Relaxed structures: amorphous SiO2/HfO2 with an oxide layer of 75% In and 25% Y

Each slab has the added oxide between SiO2 below and HfO2 above. Learned potentials melted, quenched and relaxed it. DFT then relaxed only its middle, for up to 12 steps.

A slab (Hf24In6O108Si24Y2), relaxed in r2SCAN:
164
Lattice="10.5 0 0 0 10.5 0 0 0 29" pbc="T T F"
O 0.076 7.246 5.039
O 2.615 6.814 5.215
O 3.907 4.44 5.619
O 7.717 6.801 5.568
O 5.443 2.107 5.705
O 1.752 9.341 5.681
O 6.523 4.466 5.756
Si 1.427 7.761 5.79
O 3.986 0.092 5.865
O 5.176 6.732 5.857
Si 3.738 6.014 6.047
Si 9.23 7.217 5.968
O 6.92 10.473 6.051
Si 5.208 3.607 6.182
O 9.103 8.836 6.154
Si 6.545 5.991 6.324
Si 5.449 0.635 6.385
Si 2.524 10.424 6.612
O 1.488 1.186 6.838
Si 8.323 10.082 6.822
O 9.348 0.839 7.024
O 9.539 5.99 7.012
O 10.342 3.313 7.052
O 1.266 7.563 7.407
Si 0.108 1.765 7.533
O 3.376 6.123 7.632
O 5.057 3.62 7.799
Si 10.142 4.735 7.833
O 5.37 0.556 8.004
O 6.45 5.825 7.975
O 2.964 9.984 8.131
O 7.96 9.428 8.248
O 1.083 5.178 8.443
Si 2.001 6.512 8.403
Si 5.653 4.68 8.862
Si 4.172 0.146 9.01
O 9.12 4.464 9.069
O 0.296 1.774 9.15
Si 6.918 9.328 9.596
O 5.255 9.456 9.631
O 4.541 5.328 9.84
O 2.2 7.187 9.832
O 6.551 3.777 9.851
O 3.711 1.158 10.12
O 7.403 7.887 10.199
Si 9.409 4.808 10.632
Si 0.203 2.138 10.731
O 9.615 6.41 10.726
O 7.361 10.476 10.709
O 0.088 3.737 11.012
Si 8.644 7.63 11.259
O 9.545 1.271 11.416
O 3.681 3.36 11.391
Si 6.773 3.76 11.449
Si 4.188 4.878 11.354
Si 2.47 7.234 11.43
O 9.437 9.069 11.376
O 1.563 1.69 11.519
Si 3.163 1.869 11.454
O 8.216 4.433 11.678
Si 8.662 10.452 11.737
O 3.701 8.246 11.753
O 2.997 5.755 11.891
O 6.552 2.374 12.115
O 5.679 4.865 12.124
O 1.206 7.591 12.317
O 8.065 7.279 12.688
O 3.694 1.139 12.805
In 5.901 0.69 12.905
O 8.064 0.045 13.242
Si 4.292 8.348 13.297
O 5.622 9.254 13.301
In 6.602 6.368 13.633
O 4.708 6.912 13.874
In 2.201 0.322 14.016
O 3.068 8.978 14.172
Hf 1.069 7.764 14.309
O 0.418 9.91 14.333
O 6.171 1.081 14.945
O 9.907 6.879 14.857
O 2.192 6.371 15.008
Hf 7.811 10.354 15.358
O 7.156 6.13 15.553
O 1.83 0.973 16.013
O 9.116 1.175 15.986
O 3.915 2.569 16.278
O 8.979 8.985 16.276
O 6.582 3.42 16.4
O 1.373 8.584 16.416
Hf 8.857 6.844 16.467
Hf 0.211 10.134 16.491
Hf 5.678 1.661 16.776
In 8.516 2.97 16.963
In 2.067 6.701 16.985
Si 2.86 1.662 17.069
O 9.242 4.931 17.071
O 6.74 10.357 17.076
Y 5.937 5.327 17.331
O 3.934 0.568 17.767
O 1.587 4.858 17.779
O 7.224 7.039 17.918
O 3.923 6.234 18.021
O 10.485 6.96 18.144
O 2.081 2.321 18.284
O 7.058 1.922 18.466
O 9.767 2.916 18.549
O 0.257 10.415 18.484
Hf 10.318 4.9 18.843
O 4.726 3.509 19.082
O 7.208 4.613 19.108
Hf 2.77 4.175 19.192
Y 7.32 10.235 19.315
O 2.457 8.722 19.552
O 5.162 8.906 19.589
In 0.24 8.507 19.651
Hf 3.787 10.402 19.691
Hf 0.342 1.703 19.759
Hf 7.509 6.753 19.829
Hf 3.907 7.273 19.802
O 8.62 8.523 19.767
Hf 6.427 3.014 19.95
O 1.055 3.691 20.053
O 5.526 0.925 20.311
O 9.208 5.827 20.319
O 2.4 5.922 20.265
O 5.575 6.214 20.349
O 2.103 0.775 20.389
O 9.066 0.876 20.354
O 7.316 7.406 21.948
O 0.32 2.164 21.969
O 3.81 2.164 21.969
O 7.316 2.16 21.967
O 0.323 7.412 21.95
O 3.806 7.412 21.951
O 7.318 10.132 22.145
O 0.318 4.882 22.162
O 3.818 4.883 22.162
O 7.317 4.878 22.153
O 0.321 10.136 22.152
O 3.816 10.137 22.152
Hf 5.568 0.75 22.444
Hf 9.069 0.749 22.445
Hf 2.068 0.755 22.45
Hf 2.067 6 22.441
Hf 5.569 5.994 22.436
Hf 9.068 5.993 22.436
Hf 0.32 8.66 23.537
Hf 3.816 8.661 23.537
Hf 7.318 8.658 23.532
Hf 0.318 3.413 23.556
Hf 3.818 3.413 23.556
Hf 7.318 3.411 23.552
O 2.067 2.117 23.932
O 5.568 2.115 23.922
O 9.068 2.112 23.924
O 2.066 7.367 23.915
O 5.566 7.365 23.902
O 9.069 7.362 23.904
O 2.068 4.562 23.975
O 5.571 4.559 23.974
O 9.064 4.558 23.974
O 2.068 9.81 23.968
O 5.57 9.806 23.964
O 9.067 9.803 23.962

A slab (Hf24In6O108Si24Y2), relaxed in r2SCAN:
164
Lattice="10.5 0 0 0 10.5 0 0 0 29" pbc="T T F"
O 3.533 9.895 5.198
O 1.272 0.677 5.287
O 3.287 2.171 5.254
O 3.229 7.18 5.548
O 9.991 2.781 5.641
Si 2.821 0.724 5.801
O 2.45 4.68 5.765
O 5.011 3.895 5.942
O 9.232 0.253 5.99
Si 0.002 1.269 6.048
O 7.404 2.807 6.097
Si 3.462 3.5 6.161
Si 3.416 8.642 6.229
Si 2.376 6.126 6.459
Si 8.826 3.444 6.569
O 0.836 6.633 6.621
O 8.62 5.064 6.668
Si 6.089 3.212 6.945
O 1.993 8.897 7.024
O 7.237 9.408 7.116
O 4.726 8.61 7.162
Si 8.752 9.887 7.29
O 3.221 0.674 7.407
O 6.768 6.92 7.361
O 9.786 8.64 7.462
O 0.48 1.343 7.608
Si 0.744 7.982 7.551
O 5.498 1.942 7.767
O 3.233 3.182 7.76
Si 7.53 5.58 7.784
Si 6.188 8.374 7.779
O 6.457 4.384 7.996
O 3.021 6.167 7.974
O 9.069 2.975 8.111
Si 3.953 1.817 8.309
O 8.807 0.345 8.609
Si 9.789 1.639 8.668
O 8.357 5.917 9.131
O 1.068 7.579 9.094
Si 2.356 6.58 9.391
O 5.942 8.424 9.401
O 3.983 1.732 9.908
O 10.441 1.784 10.143
O 3.517 7.41 10.107
O 1.807 5.306 10.178
Si 4.727 8.38 10.507
Si 8.165 6.124 10.7
O 4.048 9.842 10.699
Si 4.566 0.801 11.109
O 6.178 0.625 11.151
O 8.449 7.595 11.173
O 6.877 5.245 11.25
O 8.842 0.282 11.496
O 9.184 4.948 11.494
Si 10.304 1.133 11.637
O 7.656 2.614 11.597
In 0.761 5.43 11.847
O 5.245 7.823 11.939
Si 7.467 1.036 12.008
Si 7.793 4.133 12.029
O 0.739 10.321 12.001
In 9.742 8.716 12.238
O 4.126 1.487 12.518
O 10.302 2.243 12.771
O 3.344 6.101 12.815
O 0.394 7.104 12.93
Si 4.139 7.543 13.142
O 3.177 8.806 13.185
O 1.581 4.181 13.255
O 7.411 0.638 13.55
O 7.577 4.209 13.613
Si 2.861 4.991 13.894
In 1.66 9.936 13.948
Si 3.733 2.067 13.989
O 3.916 3.729 14.091
O 2.209 1.515 14.285
O 9.821 9.271 14.251
O 4.922 7.151 14.489
Hf 0.515 2.873 14.724
O 8.342 6.607 14.727
Si 8.274 4.991 14.854
O 9.807 4.543 15.01
Hf 8.505 0.158 15.164
O 4.618 1.599 15.248
O 2.276 5.731 15.198
Y 0.251 7.133 15.182
O 10.084 1.329 15.38
In 6.556 7.41 15.51
O 1.724 8.734 15.612
O 7.465 1.717 16.037
In 5.794 3.035 16.088
O 7.177 4.71 16.057
O 7.465 9.148 16.102
O 1.523 3.279 16.445
In 2.412 5.196 17.252
O 0.961 6.954 17.303
O 4.085 3.698 17.382
Y 2.628 1.637 17.502
O 6.427 6.954 17.542
O 3.854 10.158 17.55
O 3.61 6.971 17.63
Hf 2.323 8.668 17.567
O 9.102 10.443 17.622
O 1.281 10.456 17.588
O 9.088 3.553 17.808
O 8.882 6.953 17.806
Hf 8.021 1.721 17.97
Hf 7.73 5.22 18.142
O 6.55 3.142 18.189
Hf 7.705 8.808 18.167
O 6.68 0.304 18.479
O 1.063 5.079 18.992
Hf 10.445 6.9 19.123
Hf 4.934 6.953 19.145
Hf 0.037 10.466 19.148
O 1.116 1.88 19.174
Hf 4.913 10.274 19.23
Hf 10.439 3.474 19.302
Hf 4.915 3.655 19.28
O 1.042 8.62 19.251
O 6.241 5.292 19.441
O 6.182 8.591 19.432
O 4.05 1.726 19.521
O 9.09 1.67 19.73
O 3.736 5.219 19.711
O 9.051 5.234 19.744
O 3.696 8.646 19.702
O 9.057 8.777 19.685
O 4.958 6.957 21.348
O 4.957 3.455 21.352
O 10.209 3.45 21.368
O 10.209 6.952 21.369
O 10.208 10.449 21.366
O 4.956 10.458 21.351
O 2.432 3.455 21.55
O 2.429 6.955 21.545
O 2.429 10.452 21.547
O 7.683 3.458 21.557
O 7.685 6.96 21.557
O 7.681 10.462 21.558
Hf 3.549 1.705 21.833
Hf 3.548 5.207 21.832
Hf 3.547 8.705 21.83
Hf 8.8 1.708 21.852
Hf 8.8 5.208 21.853
Hf 8.799 8.711 21.851
Hf 0.969 3.452 22.947
Hf 6.21 3.459 22.94
Hf 0.967 6.953 22.947
Hf 6.21 6.96 22.937
Hf 0.967 10.451 22.945
Hf 6.208 10.46 22.94
O 4.918 1.712 23.308
O 10.177 1.702 23.321
O 4.917 5.212 23.306
O 10.172 5.201 23.325
O 4.917 8.71 23.304
O 10.172 8.709 23.324
O 2.119 1.702 23.364
O 7.36 1.712 23.375
O 2.115 5.206 23.365
O 7.357 5.21 23.369
O 2.116 8.7 23.365
O 7.357 8.711 23.37

A slab (Hf24In6O108Si24Y2), relaxed in r2SCAN:
164
Lattice="10.5 0 0 0 10.5 0 0 0 29" pbc="T T F"
O 6.418 1.572 5.261
O 6.151 4.342 5.287
O 4.098 6.416 5.263
O 1.29 6.825 5.307
O 8.534 3.008 5.434
O 9.166 7.465 5.407
O 7.341 9.453 5.568
O 0.769 2.7 5.833
Si 6.956 3.012 5.831
O 6.619 6.899 5.839
O 4.811 10.078 5.827
O 10.021 4.987 5.896
Si 5.498 5.743 5.895
Si 6.309 0.128 6.021
Si 10.364 6.546 6.037
Si 2.75 7.057 6.002
Si 7.791 7.989 6.121
Si 9.867 3.431 6.242
O 2.774 8.665 6.232
O 2.642 0.963 6.291
Si 3.431 10.082 6.655
Si 2.055 2.389 6.79
O 3.116 3.634 6.81
O 5.06 5.32 7.401
O 2.64 6.227 7.395
O 6.863 2.955 7.464
O 6.517 0.387 7.606
O 10.346 6.828 7.648
O 8.091 8.083 7.729
O 9.66 3.035 7.817
Si 3.524 4.917 7.754
O 1.585 2.335 8.348
O 3.594 10.123 8.262
Si 6.589 1.735 8.491
Si 9.029 7.041 8.568
O 8.13 5.674 8.742
Si 0.194 2.898 9.046
O 5.115 1.612 9.23
O 3.279 4.752 9.346
Si 4.344 0.186 9.581
O 7.624 1.406 9.68
O 10.319 4.315 9.859
O 9.506 7.713 9.922
O 10.397 1.731 10.108
Si 8.783 4.917 10.111
O 4.588 6.88 10.143
O 5.346 9.496 10.162
Si 3.233 5.995 10.422
O 1.932 6.896 10.437
O 7.855 3.702 10.568
O 3.223 0.429 10.671
Si 5.24 8.1 10.978
Si 7.63 2.207 11.071
In 0.482 8.093 11.269
O 8.7 5.814 11.495
O 6.698 7.653 11.543
Si 10.271 1.226 11.625
O 6.218 2.288 11.84
O 0.477 10.263 11.773
O 3.458 5.22 11.872
O 8.72 1.482 12.044
O 4.225 8.299 12.248
Si 8.025 7.072 12.264
In 2.378 0.747 12.403
O 9.18 8.24 12.488
O 0.762 2.122 12.613
O 3.582 2.544 12.615
Si 5.213 2.463 13.049
Si 3.506 4.204 13.084
O 1.6 7.689 13.104
Si 3.091 8.281 13.366
O 5.057 3.982 13.678
O 2.911 9.879 13.843
O 7.713 6.811 13.886
O 5.437 1.176 13.967
O 2.303 4.471 14.121
O 8.957 3.802 14.239
In 0.486 3.333 14.366
In 8.776 8.685 14.481
O 7.805 10.465 14.664
O 3.498 7.612 14.785
Si 6.258 0.28 15.07
Y 1.56 6.567 15.309
In 8.615 5.569 15.441
O 10.488 1.659 15.546
O 5.366 9.537 15.48
O 9.865 7.42 15.644
Y 8.397 2.417 15.811
O 0.254 4.813 15.946
Hf 3.32 9.545 15.911
O 6.428 1.39 16.266
O 2.446 0.708 16.354
O 7.308 4.242 16.409
O 1.687 8.559 16.477
Hf 0.822 1.257 17.349
O 1.743 6.248 17.633
O 1.799 3.025 17.711
O 7.098 6.682 17.715
O 9.635 2.828 17.759
In 5.83 4.754 17.831
O 4.514 6.467 17.849
O 10.041 9.958 17.828
O 4.72 2.848 17.94
O 4.292 9.748 17.853
O 9.723 6.31 17.996
Hf 0.372 8.015 17.951
O 6.97 9.802 17.991
Hf 5.632 0.997 18.127
Hf 0.527 4.61 18.078
Hf 5.864 8.114 18.359
O 1.962 0.948 19.154
O 7.198 1.467 19.184
Hf 3.178 2.95 19.309
O 7.301 4.53 19.344
Hf 3.133 6.337 19.309
O 1.914 8.216 19.29
Hf 8.296 6.36 19.398
Hf 8.55 9.932 19.357
Hf 8.554 2.909 19.482
Hf 3.06 9.862 19.518
O 1.973 4.642 19.579
O 4.436 4.648 19.824
O 7.199 8.088 19.832
O 9.716 8.197 19.766
O 4.461 1.048 19.856
O 9.636 1.108 19.931
O 9.813 4.577 19.861
O 4.45 8.108 19.894
O 3.322 2.87 21.519
O 8.572 2.87 21.522
O 3.322 6.372 21.52
O 8.572 6.371 21.522
O 3.322 9.87 21.519
O 8.572 9.868 21.521
O 0.599 2.867 21.722
O 5.851 2.869 21.717
O 0.6 6.367 21.72
O 5.851 6.368 21.716
O 0.6 9.867 21.719
O 5.85 9.87 21.716
Hf 4.739 1.12 22.004
Hf 9.989 1.115 22.006
Hf 4.739 4.62 22.002
Hf 9.987 4.616 22.008
Hf 4.738 8.119 22.002
Hf 9.987 8.116 22.007
Hf 2.075 2.866 23.107
Hf 7.324 2.868 23.107
Hf 2.075 6.366 23.107
Hf 7.324 6.368 23.107
Hf 2.076 9.865 23.106
Hf 7.323 9.868 23.106
O 0.93 1.115 23.532
O 3.372 1.118 23.476
O 6.179 1.119 23.529
O 8.621 1.117 23.479
O 0.93 4.617 23.535
O 3.37 4.619 23.475
O 6.179 4.62 23.53
O 8.62 4.62 23.48
O 0.931 8.117 23.531
O 3.372 8.119 23.478
O 6.18 8.119 23.528
O 8.621 8.119 23.481

A slab (Hf24In6O108Si24Y2), relaxed in r2SCAN:
164
Lattice="10.5 0 0 0 10.5 0 0 0 29" pbc="T T F"
O 2.559 4.74 5.187
O 4.433 6.752 5.201
O 5.259 4.156 5.256
O 10.474 4.151 5.524
Si 4.066 5.213 5.635
O 2.59 8.597 5.633
O 5.955 1.586 5.741
O 5.133 9.379 5.697
O 7.864 3.404 5.934
O 10.284 9.016 5.912
Si 4.122 8.143 6.04
Si 6.244 3.152 6.121
Si 1.242 4.993 6.138
O 0.971 6.608 6.17
O 7.634 10.082 6.198
Si 1.165 8.214 6.341
Si 6.064 0.06 6.355
Si 9.262 3.897 6.599
Si 8.955 9.348 6.837
O 3.843 5.244 7.233
O 9.126 5.378 7.24
O 8.441 7.936 7.411
O 4.256 7.725 7.638
O 5.896 3.523 7.667
O 1.379 4.453 7.69
O 9.848 2.943 7.813
O 5.434 0.229 7.855
O 1.408 8.662 7.874
O 6.817 6.023 8.014
Si 8.358 6.497 8.091
O 9.446 10.3 8.051
Si 3.867 6.323 8.427
Si 6.134 4.733 8.728
Si 0.545 3.571 8.787
O 7.25 1.169 9.248
O 2.561 6.753 9.242
Si 5.599 1.031 9.258
Si 2.027 8.304 9.334
Si 8.581 0.194 9.374
O 4.864 5.512 9.425
O 4.488 2.269 9.53
O 1.748 2.695 9.486
O 8.972 6.55 9.583
O 3.092 9.486 9.585
O 6.934 4.024 9.919
O 10.291 4.316 9.987
O 8.156 9.252 10.025
O 9.553 0.963 10.43
Si 3.079 2.501 10.437
O 5.219 0.092 10.514
Si 9.612 5.575 10.699
O 1.216 8.235 10.735
Si 3.692 10.186 10.909
O 2.914 1.077 11.239
O 3.211 3.728 11.513
Si 7.263 3.894 11.489
O 6.168 8.473 11.553
Si 7.672 9.043 11.563
O 8.388 5.084 11.669
O 7.862 2.472 11.801
O 0.059 6.235 11.752
Si 8.865 1.217 11.882
Si 1.251 7.272 12.073
O 3.729 9.117 12.132
O 7.821 0.014 12.209
O 2.523 6.261 12.308
O 8.424 7.98 12.537
O 6.229 4.331 12.621
Si 2.777 4.707 12.815
Si 5.139 8.657 12.824
O 9.841 1.336 13.119
In 7.2 6.265 13.123
O 0.807 8.148 13.343
O 5.294 7.123 13.394
O 1.45 4.07 13.5
O 5.545 9.731 13.921
O 3.904 4.68 14.021
O 8.744 6.401 14.545
Hf 9.66 8.219 14.456
Y 5.444 3.055 14.649
O 8.717 3.48 14.596
Hf 8.995 1.495 14.917
O 8.634 9.896 14.968
In 1.815 3.044 15.189
O 6.416 4.925 15.294
In 4.838 6.336 15.274
O 3.648 2.121 15.406
O 6.985 1.645 15.639
O 0.206 1.821 15.75
Hf 8.298 4.883 15.822
Y 6.502 9.839 15.788
O 3.357 7.418 16.043
O 6.47 7.679 16.023
O 10.389 7.866 16.204
O 1.832 3.307 17.322
O 8.419 3.532 17.396
O 5.379 0.491 17.544
O 5.317 3.142 17.476
In 3.538 1.887 17.555
O 8.768 6.066 17.636
O 1.82 0.623 17.721
O 8.74 0.87 17.654
O 5.059 5.722 17.659
O 1.625 5.815 17.748
In 0.146 1.967 17.829
Hf 6.97 2.075 17.881
Hf 3.369 6.994 17.921
In 6.703 7.12 18
Hf 0.126 7.179 18.021
O 1.938 8.241 18.522
O 7.223 9.029 18.577
O 4.771 8.213 18.714
O 10.141 8.815 19.074
Hf 1.757 4.432 19.212
Hf 5.14 4.418 19.225
Hf 8.693 4.643 19.237
O 3.454 3.252 19.344
O 10.412 3.476 19.254
Hf 1.598 9.995 19.296
Hf 5.316 9.966 19.281
Hf 8.716 10.147 19.276
O 6.972 3.414 19.452
O 3.494 0.33 19.718
O 6.941 0.795 19.723
O 3.425 5.791 19.737
O 6.962 5.944 19.72
O 10.485 0.752 19.768
O 10.383 5.958 19.751
O 1.702 4.739 21.396
O 5.204 4.739 21.396
O 8.705 4.739 21.395
O 1.704 9.988 21.397
O 5.202 9.989 21.397
O 8.706 9.988 21.398
O 1.704 2.014 21.589
O 5.204 2.014 21.591
O 8.701 2.014 21.589
O 1.703 7.266 21.587
O 5.204 7.266 21.591
O 8.703 7.265 21.589
Hf 3.453 0.899 21.88
Hf 6.952 0.9 21.88
Hf 10.452 0.899 21.879
Hf 10.452 6.149 21.878
Hf 3.453 6.15 21.878
Hf 6.953 6.15 21.878
Hf 1.704 3.485 22.979
Hf 5.204 3.486 22.979
Hf 8.703 3.486 22.979
Hf 1.704 8.735 22.98
Hf 5.204 8.736 22.981
Hf 8.704 8.735 22.981
O 3.453 2.338 23.405
O 6.953 2.337 23.407
O 10.453 2.338 23.402
O 3.452 4.78 23.352
O 6.955 4.779 23.352
O 10.452 4.78 23.352
O 3.452 7.588 23.404
O 6.954 7.587 23.406
O 10.454 7.587 23.404
O 3.453 10.029 23.355
O 6.953 10.028 23.354
O 10.454 10.03 23.354

A slab (Hf24In6O108Si24Y2), relaxed in r2SCAN:
164
Lattice="10.5 0 0 0 10.5 0 0 0 29" pbc="T T F"
O 8.712 0.802 5.244
O 3.571 0.845 5.411
O 0.924 1.578 5.359
O 3.072 6.178 5.4
O 9.361 3.34 5.486
O 2.744 3.464 5.5
O 6.132 10.405 5.642
O 8.337 8.736 5.686
Si 9.87 1.815 5.824
O 0.664 5.128 5.807
Si 2.43 1.911 5.928
O 8.807 6.131 5.896
O 4.128 8.732 5.87
Si 2.249 4.91 6.048
Si 7.721 10.218 5.988
Si 9.651 4.77 6.23
Si 4.583 10.281 6.169
Si 3.612 7.319 6.456
Si 8.448 7.494 6.726
O 4.711 6.505 7.334
O 9.931 1.533 7.427
O 7.008 7.413 7.42
O 2.352 7.602 7.466
O 2.51 1.845 7.555
O 7.852 10.403 7.6
O 2.392 4.998 7.673
O 4.439 0.126 7.772
O 9.295 4.494 7.802
O 9.434 7.773 8.004
O 7.606 2.42 8.096
O 6.715 4.896 8.184
Si 6.062 6.389 8.195
Si 8.604 1.15 8.281
Si 2.115 6.365 8.505
Si 3.667 1.329 8.574
Si 7.96 3.932 8.555
O 4.771 2.489 8.95
O 0.67 6.354 9.184
Si 9.922 7.314 9.463
O 5.751 6.817 9.718
O 2.755 0.862 9.833
O 8.816 0.856 9.835
O 3.12 6.533 9.776
O 8.437 3.829 10.068
O 8.764 6.481 10.254
O 4.66 4.554 10.44
Si 4.869 2.977 10.547
Si 4.505 6.133 10.495
O 10.364 8.465 10.559
O 0.566 1.153 11.096
Si 2.21 1.687 11.163
O 1.718 3.319 11.154
Si 9.501 1.014 11.287
O 6.333 2.788 11.277
O 3.84 2.233 11.521
Si 7.796 3.417 11.471
Si 8.981 5.946 11.775
O 10.318 5.083 11.919
O 4.58 6.577 12.047
O 8.797 2.287 12.102
Si 9.929 8.763 12.111
O 9.085 10.149 12.123
O 7.798 4.89 12.242
Si 1.22 4.355 12.279
O 2.185 5.654 12.539
O 2.904 8.401 12.473
O 2.326 0.7 12.64
O 9.191 7.36 12.645
Si 3.239 6.845 12.917
O 0.624 9.094 13.2
Si 2.176 9.643 13.204
O 0.938 3.449 13.612
O 6.339 10.074 14.422
In 2.279 2.008 14.473
O 3.448 6.798 14.501
O 2.88 9.955 14.648
O 3.784 3.342 14.785
O 8.467 5.276 15.007
O 7.817 2.043 15.113
Y 9.649 3.312 15.144
In 5.88 2.906 15.205
In 9.926 6.677 15.425
O 8.559 8.206 15.433
In 6.942 6.61 15.469
Hf 4.758 9.837 15.47
In 8.002 10.346 15.628
O 0.637 1.629 15.676
O 0.69 5.083 15.819
O 5.672 4.897 15.897
Y 3.281 5.274 15.917
O 5.58 8.075 16.005
O 5.102 1.217 16.132
O 9.391 0.029 17.351
O 9.706 3.207 17.533
O 1.796 3.217 17.594
O 1.902 6.5 17.595
O 4.321 9.797 17.627
O 6.858 10.093 17.602
Hf 0.563 1.359 17.735
O 6.955 3.033 17.698
O 4.469 6.395 17.736
O 7.037 6.542 17.675
O 9.789 6.618 17.658
O 1.547 10.038 17.678
O 4.479 3.198 17.8
Hf 0.608 4.84 17.994
Hf 5.752 1.386 18.078
Hf 5.843 4.789 18.109
In 0.641 8.249 18.061
Hf 5.772 8.253 18.066
Hf 3.097 3.096 19.238
Hf 8.446 3.062 19.186
Hf 8.436 6.613 19.231
Hf 3.045 10.047 19.214
Hf 8.417 10.141 19.16
O 2.025 1.347 19.277
Hf 3.167 6.557 19.288
O 7.308 8.357 19.407
O 7.289 1.317 19.484
O 2.018 4.843 19.516
O 7.345 4.827 19.485
O 4.512 1.257 19.647
O 9.839 1.362 19.566
O 9.83 4.848 19.633
O 2.092 8.29 19.576
O 9.767 8.435 19.636
O 4.579 4.84 19.743
O 4.581 8.263 19.699
O 3.417 3.077 21.34
O 8.671 3.095 21.34
O 3.422 6.566 21.346
O 8.674 6.594 21.338
O 3.416 10.089 21.349
O 8.669 10.083 21.348
O 0.694 3.088 21.542
O 5.946 3.086 21.528
O 0.701 6.589 21.538
O 5.947 6.582 21.529
O 5.941 10.087 21.544
O 0.695 10.085 21.554
Hf 4.825 1.337 21.83
Hf 10.082 1.338 21.832
Hf 4.826 4.832 21.824
Hf 10.082 4.84 21.825
Hf 4.833 8.331 21.827
Hf 10.082 8.335 21.837
Hf 2.166 3.084 22.929
Hf 7.41 3.09 22.92
Hf 2.165 6.58 22.931
Hf 7.415 6.585 22.92
Hf 2.167 10.084 22.938
Hf 7.413 10.087 22.928
O 3.456 1.337 23.306
O 8.702 1.344 23.294
O 3.455 4.823 23.3
O 6.261 4.837 23.349
O 8.702 4.844 23.291
O 3.457 8.327 23.294
O 8.705 8.336 23.304
O 1.015 1.338 23.362
O 6.263 1.343 23.353
O 1.012 4.838 23.358
O 1.017 8.33 23.368
O 6.266 8.333 23.352

A slab (Hf24In6O108Si24Y2), relaxed in r2SCAN:
164
Lattice="10.5 0 0 0 10.5 0 0 0 29" pbc="T T F"
O 4.519 5.859 5.154
O 6.736 7.377 5.293
O 4.384 8.617 5.256
O 4.951 3.143 5.489
O 8.844 5.83 5.632
O 5.227 0.574 5.691
Si 5.155 7.275 5.677
O 8.979 3.137 5.83
O 2.621 10.382 5.943
O 0.638 4.596 6.088
Si 4.517 4.554 6.145
Si 8.043 7.101 6.228
Si 4.161 9.939 6.163
O 8.569 0.456 6.337
Si 9.541 4.578 6.347
O 9.036 8.365 6.29
O 1.422 2.11 6.398
Si 5.426 1.963 6.506
O 3.075 4.313 6.839
Si 8.461 1.982 6.852
Si 1.598 0.597 6.979
Si 1.624 3.633 6.952
O 6.899 2.22 7.071
Si 9.264 9.726 7.127
O 0.322 10.137 7.171
O 5.689 4.797 7.252
O 5.017 7.252 7.304
O 7.51 6.721 7.726
O 4.37 9.854 7.802
O 4.508 1.939 7.86
O 9.303 4.631 7.981
Si 6.006 6.187 8.024
O 9.339 2.092 8.234
O 2.257 0.732 8.457
O 1.1 3.578 8.505
Si 3.866 0.668 8.643
O 8.564 9.489 8.594
Si 10.008 3.449 8.866
O 5.782 6.047 9.579
O 4.319 0.555 10.13
Si 8.831 9.2 10.18
O 9.989 3.835 10.444
O 10.477 9.165 10.35
O 0.538 6.33 10.553
O 4.594 4.08 10.971
Si 5.188 5.609 11.02
O 8.831 7.704 11.066
O 7.783 10.081 11.071
Si 0.536 4.83 11.246
Si 0.073 7.74 11.207
O 1.993 4.179 11.316
O 3.932 6.562 11.374
Si 4.018 0.655 11.703
Si 3.372 3.622 11.924
O 3.242 2.019 12.027
O 6.392 5.655 12.065
O 5.555 0.752 12.247
O 3.243 9.871 12.218
Si 6.714 10.157 12.331
O 0.841 7.963 12.592
O 6.091 8.666 12.637
In 3.909 8.052 12.659
O 0.081 5.11 12.763
In 7.59 7.038 12.82
O 3.656 4.149 13.45
O 7.447 0.13 13.705
O 8.797 8.329 13.928
O 8.461 5.358 14.032
O 9.649 3.054 14.151
Si 9.966 4.603 14.181
In 0.57 9.141 14.238
O 1.867 0.148 14.521
O 3.641 7.54 14.657
Si 8.232 9.614 14.711
Si 4.445 3.808 14.827
O 6.056 4.086 14.76
O 6.55 6.687 14.859
Si 7.195 5.218 15.1
O 9.573 10.396 15.109
O 4.216 2.196 15.202
O 0.412 5.094 15.44
In 9.367 1.854 15.746
In 5.373 8.15 15.656
Y 2.147 6.485 15.928
Hf 2.524 1.103 15.977
O 3.774 4.649 16.016
O 7.2 9.407 15.975
In 5.801 1.039 16.123
O 0.779 8.276 16.106
O 4.322 10.033 16.117
O 0.812 2.062 16.299
O 7.464 2.086 16.401
O 7.974 4.899 16.458
Y 0.677 3.832 17.671
O 2.245 10.444 17.701
O 2.64 2.57 17.842
O 2.32 5.292 17.842
O 5.64 7.919 17.767
O 9.311 10.497 17.809
O 5.522 2.589 17.867
O 5.713 5.132 17.934
O 2.514 7.866 17.883
O 9.232 2.887 18.006
Hf 7.303 3.75 17.955
O 9.201 7.965 17.95
Hf 0.461 9.16 17.988
O 5.848 10.448 18.079
Hf 4.005 4.108 18.214
Hf 7.624 9.358 18.244
Hf 4.01 9.334 18.27
O 0.329 5.56 19.242
O 7.692 5.476 19.303
Hf 9.372 1.418 19.431
Hf 2.212 6.601 19.433
Hf 5.784 6.589 19.375
O 0.559 0.224 19.54
Hf 2.235 1.405 19.472
Hf 5.763 1.401 19.546
Hf 9.241 6.675 19.485
O 3.953 0.27 19.682
O 7.644 0.278 19.708
O 3.992 5.553 19.706
O 0.604 8.072 19.795
O 0.63 2.753 19.854
O 7.385 2.793 19.858
O 7.418 8.048 19.853
O 4.115 8.075 19.895
O 4.065 2.833 19.957
O 2.288 6.917 21.541
O 5.781 6.913 21.546
O 9.28 6.914 21.542
O 2.291 1.661 21.566
O 5.783 1.659 21.567
O 9.278 1.659 21.568
O 2.29 9.444 21.739
O 5.793 9.442 21.742
O 9.288 9.443 21.74
O 2.288 4.188 21.751
O 5.783 4.186 21.762
O 9.284 4.185 21.757
Hf 0.536 3.073 22.049
Hf 0.538 8.328 22.02
Hf 4.04 8.325 22.021
Hf 7.538 8.324 22.024
Hf 4.035 3.07 22.053
Hf 7.533 3.071 22.055
Hf 2.291 0.404 23.144
Hf 5.79 0.404 23.146
Hf 9.288 0.403 23.145
Hf 2.287 5.666 23.13
Hf 5.783 5.666 23.137
Hf 9.285 5.665 23.132
O 0.537 1.699 23.519
O 4.037 1.698 23.528
O 7.533 1.7 23.529
O 0.535 6.958 23.491
O 4.033 6.957 23.499
O 7.533 6.958 23.5
O 0.537 4.518 23.566
O 4.032 4.515 23.574
O 7.535 4.518 23.572
O 0.54 9.755 23.558
O 4.041 9.754 23.558
O 7.542 9.755 23.563
